Relaxed structures: amorphous Zr41Hf32La27 oxide

A learned potential made each cell by melting and quenching, and DFT then relaxed it at 0 K.

A cell of the glass, with its volume free (Hf11La10O67Zr15), relaxed in r2SCAN+rVV10:
103
Lattice="11.2494 0 0 0 11.2494 0 0 0 11.2494" pbc="T T T"
La 1.926 7.835 0.07
O 11.023 10.285 0.123
O 4.296 3.093 0.466
O 4.274 7.848 0.517
Hf 7.918 0.744 0.648
O 9.252 4.227 0.846
O 6.798 2.543 0.915
Hf 10.479 2.743 1.084
O 3.599 0.474 1.243
O 0.848 4.119 1.227
Zr 8.225 8.486 1.245
La 10.443 6.118 1.351
O 6.178 0.29 1.839
O 9.545 1.152 1.915
Hf 4.963 1.939 1.927
La 7.206 4.689 1.945
O 6.324 8.748 1.9
O 1.15 0.113 1.978
O 10.265 8.495 2.059
O 1.536 6.429 2.221
O 8.362 10.363 2.181
Zr 10.498 10.58 2.157
O 2.655 9.027 2.268
O 8.333 6.756 2.517
Hf 4.48 7.999 2.536
O 5.39 6.144 2.679
O 10.813 3.206 3.1
Zr 2.935 11.012 3.099
Zr 1.154 4.557 3.186
O 5.559 3.484 3.269
Hf 6.677 10.257 3.463
O 3.07 3.99 3.63
O 8.162 3.179 3.721
O 4.288 1.301 3.811
O 4.739 9.695 3.76
O 10.787 5.969 3.869
La 1.029 8.011 3.873
O 1.83 1.33 4.079
O 10.898 10.328 4.085
Hf 4.545 5.243 4.225
O 3.571 7.06 4.211
O 7.87 8.89 4.403
Zr 9.01 7.037 4.473
Zr 6.613 2.552 4.847
O 7.029 0.462 4.872
Zr 9.863 3.184 4.917
O 2.206 10.007 4.851
O 0.949 3.743 5.178
Zr 3.044 2.454 5.263
Hf 0.766 0.211 5.403
O 10.339 1.358 5.545
O 8.479 5.476 5.457
O 5.912 4.646 5.613
O 10.263 8.14 5.649
La 9.052 10.374 5.954
O 1.583 7.021 6.078
O 5.717 7.754 6.144
La 3.682 8.563 6.124
O 4.921 2.304 6.297
O 8.02 2.763 6.302
O 3.191 4.493 6.273
O 2.17 1.135 6.695
O 10.27 4.049 6.77
Hf 0.999 4.97 6.82
O 0.038 10.277 6.839
Hf 0.357 8.258 7.245
Zr 4.884 4.292 7.43
Zr 8.276 4.609 7.36
O 7.314 9.785 7.463
La 6.485 0.733 7.787
Zr 6.65 7.941 7.819
O 11.155 6.365 7.866
O 2.122 9.037 7.889
O 8.17 6.643 7.967
O 9.053 0.429 8.213
O 4.467 10.704 8.155
O 5.262 6.115 8.261
O 6.718 3.561 8.416
O 1.24 3.808 8.368
Zr 2.468 11.097 8.357
La 10.523 2.344 8.699
O 10.178 8.618 8.793
O 4.273 3.451 9.125
O 9.332 4.576 9.101
O 0.47 0.159 9.212
Hf 9.777 6.549 9.375
O 5.759 8.334 9.622
Zr 9.867 10.446 9.6
O 2.87 1.148 9.835
O 6.272 1.044 10.128
O 3.074 6.048 10.238
Hf 5.878 3.132 10.324
Zr 4.979 6.524 10.281
O 2.597 9.922 10.412
La 2.331 3.757 10.474
O 0.135 6.523 10.582
O 9.256 1.668 10.69
La 4.886 10.3 10.713
O 0.59 2.128 10.94
O 8.199 10.174 10.893
O 6.181 5.065 10.973
O 8.72 7.224 11.021
Zr 1.532 0.297 11.188

A cell of the glass, with its volume free (Hf12La8O64Zr14), relaxed in r2SCAN+rVV10:
98
Lattice="10.9889 0 0 0 10.9889 0 0 0 10.9889" pbc="T T T"
O 2.03 3.317 0.035
Zr 6.133 2.013 0.075
Hf 3.515 4.831 0.134
O 10.722 1.964 0.345
Hf 9.079 3.139 0.487
O 4.494 9.664 0.543
O 5.317 3.839 0.619
Hf 8.656 6.456 0.604
La 10.54 10 0.576
O 8.516 8.586 0.713
Zr 6.491 9.119 0.735
O 1.69 5.782 0.968
O 1.649 0.569 1.056
O 6.6 6.924 1.069
O 7.823 1.999 1.546
O 8.005 4.702 1.548
O 1.549 8.737 1.472
Zr 3.637 0.232 1.657
O 5.492 1.164 2.036
Hf 1.11 2.461 2.003
O 9.985 6.845 2.081
O 10.352 3.7 2.184
O 4.005 5.263 2.193
Hf 6.043 5.313 2.377
Zr 0.436 5.539 2.513
O 6.703 9.746 2.638
O 9.519 10.744 2.585
O 3.115 1.976 2.71
Hf 7.577 0.626 3.013
O 3.696 9.92 3.206
O 1.781 4.113 3.269
La 8.604 8.356 3.305
O 6.359 3.598 3.428
O 0.54 1.628 3.638
Zr 2.037 8.863 3.578
Zr 8.675 4.075 3.653
O 7.693 6.005 3.655
O 1.596 6.776 3.73
Zr 4.809 2.28 3.85
O 8.733 2.028 4.142
Zr 3.35 5.616 4.13
O 5.253 6.273 4.175
O 10.33 5.002 4.351
O 0.968 10.157 4.548
Hf 10.304 0.374 4.643
O 6.214 0.969 4.578
O 8.45 10.503 4.786
O 4.019 3.84 4.917
O 9.989 8.208 5.037
O 7.08 8.224 5.226
La 5.209 9.655 5.173
La 1.681 2.851 5.344
O 3.002 8.383 5.32
O 3.669 1.152 5.394
O 7.956 4.316 5.646
Zr 7.049 6.185 5.647
La 0.219 6.362 5.963
O 2.481 5.328 6.108
O 10.613 1.904 6.15
La 7.586 2.115 6.3
Hf 8.671 9.107 6.399
O 10.342 10.47 6.637
O 5.478 2.885 6.949
O 8.509 7.038 6.946
O 7.009 10.348 6.918
O 5.534 5.958 7.004
La 1.838 9.542 7.064
Hf 4.114 4.443 7.168
Hf 4.195 1.323 7.316
O 4.278 10.141 7.314
O 2.886 2.86 7.436
O 0.263 8.013 7.568
Hf 10.426 1.013 7.984
O 10.539 5.436 8.107
O 8.549 1.178 8.348
O 2.665 0.531 8.521
O 8.815 9.21 8.55
Zr 9.754 7.301 8.736
O 0.504 2.603 8.786
O 5.625 0.854 8.922
Hf 7.318 10.566 8.87
O 4.382 4.658 9.165
La 5.802 6.559 9.304
O 2.657 8.894 9.377
O 2.016 5.771 9.48
O 5.983 9.008 9.497
Zr 4.185 10.204 9.519
O 0.303 10.967 9.488
Zr 0.531 4.525 9.56
O 8.079 6.514 9.692
Zr 1.719 1.438 10.115
O 7.6 2.937 10.144
O 10.855 7.676 10.411
O 3.844 1.06 10.717
O 9.983 4.92 10.811
Zr 1.996 7.521 10.775
O 3.975 6.79 10.862
O 7.156 10.926 10.944

A cell of the glass, with its volume free (Hf11La10O67Zr15), relaxed in r2SCAN+rVV10:
103
Lattice="11.1651 0 0 0 11.1651 0 0 0 11.1651" pbc="T T T"
Hf 0.277 8.193 0.02
O 0.501 3.698 0.108
O 9.579 7.543 0.4
O 1.435 6.688 0.557
O 5.791 1.686 0.831
O 3.723 10.05 0.808
O 7.212 7.692 0.943
O 6.51 10.333 0.947
O 3.034 3.703 1.071
O 8.78 4.748 1.062
O 9.224 10.239 1.263
O 9.122 2.283 1.578
O 1.274 0.454 1.66
Zr 10.396 0.582 1.708
Zr 4.974 3.369 1.688
La 4.994 8.245 1.717
La 1.164 4.863 2.174
O 4.055 6.175 2.167
O 0.066 8.7 2.17
O 6.442 4.723 2.424
O 3.915 1.465 2.518
Hf 2.924 10.814 2.544
Zr 6.187 0.419 2.627
Zr 8.217 3.689 2.837
La 8.778 8.48 2.795
O 2.783 8.865 3.204
O 6.593 2.345 3.312
O 4.877 10.29 3.401
O 7.702 10.632 3.496
O 10.137 4.33 3.563
O 10.326 1.028 3.651
O 4.149 3.856 3.651
O 1.303 3.078 3.802
Hf 5.067 5.649 3.787
O 0.664 6.398 3.948
Hf 1.017 8.357 3.935
O 6.009 7.536 4.004
O 8.745 6.587 4.135
O 2.306 0.337 4.371
Zr 3.142 2.272 4.404
Hf 10.719 2.656 4.721
O 8.58 2.693 4.803
O 11.047 9.789 4.827
O 6.576 4.957 5.165
Zr 10.273 5.838 5.186
O 4.86 1.699 5.375
O 3.957 6.241 5.44
La 8.905 11.108 5.391
La 4.304 9.053 5.498
Zr 6.579 2.81 5.623
Zr 7.249 7.018 5.599
O 2.077 8.641 5.748
O 8.317 8.774 5.734
Zr 1.289 10.759 6.078
O 0.273 1.422 6.174
O 2.697 3.257 6.271
O 10.449 4.178 6.399
O 11.087 7.241 6.379
O 7.229 1.052 6.65
O 8.724 6.191 6.848
O 3.199 10.767 6.763
Zr 3.739 4.98 6.945
O 5.943 7.848 6.977
O 5.202 3.583 7.211
O 7.591 3.382 7.442
Zr 1.543 7.656 7.621
La 3.97 1.511 7.73
O 0.53 9.713 7.702
O 2.024 5.648 7.798
La 9.53 8.417 7.829
O 9.474 0.083 7.889
La 0.958 3.318 7.95
Hf 8.948 4.61 8.107
O 3.382 8.298 8.313
Hf 8.071 1.522 8.458
O 4.737 5.745 8.629
O 1.441 1.168 8.732
O 9.916 2.746 8.724
Hf 5.681 7.61 8.937
O 5.971 1.767 9.057
O 3.103 3.4 9.193
Zr 5.999 3.932 9.193
O 7.228 5.613 9.192
O 0.362 7.495 9.214
Zr 11.074 11.085 9.204
O 7.699 8.003 9.457
O 5.515 9.634 9.524
O 9.734 5.237 9.835
O 7.724 0.076 9.917
O 3.796 0.38 9.876
O 7.854 3.169 9.953
Hf 3.402 9.52 10.012
O 9.956 9.529 9.984
O 1.401 9.814 10.39
Hf 5.762 0.335 10.511
La 3.166 5.502 10.528
O 4.348 7.657 10.621
O 10.657 1.198 10.86
Zr 9.727 3.254 10.928
Zr 8.089 9.452 10.902
La 2.129 1.872 11.033
O 5.308 4.333 11.021
Hf 8.241 6.203 10.972
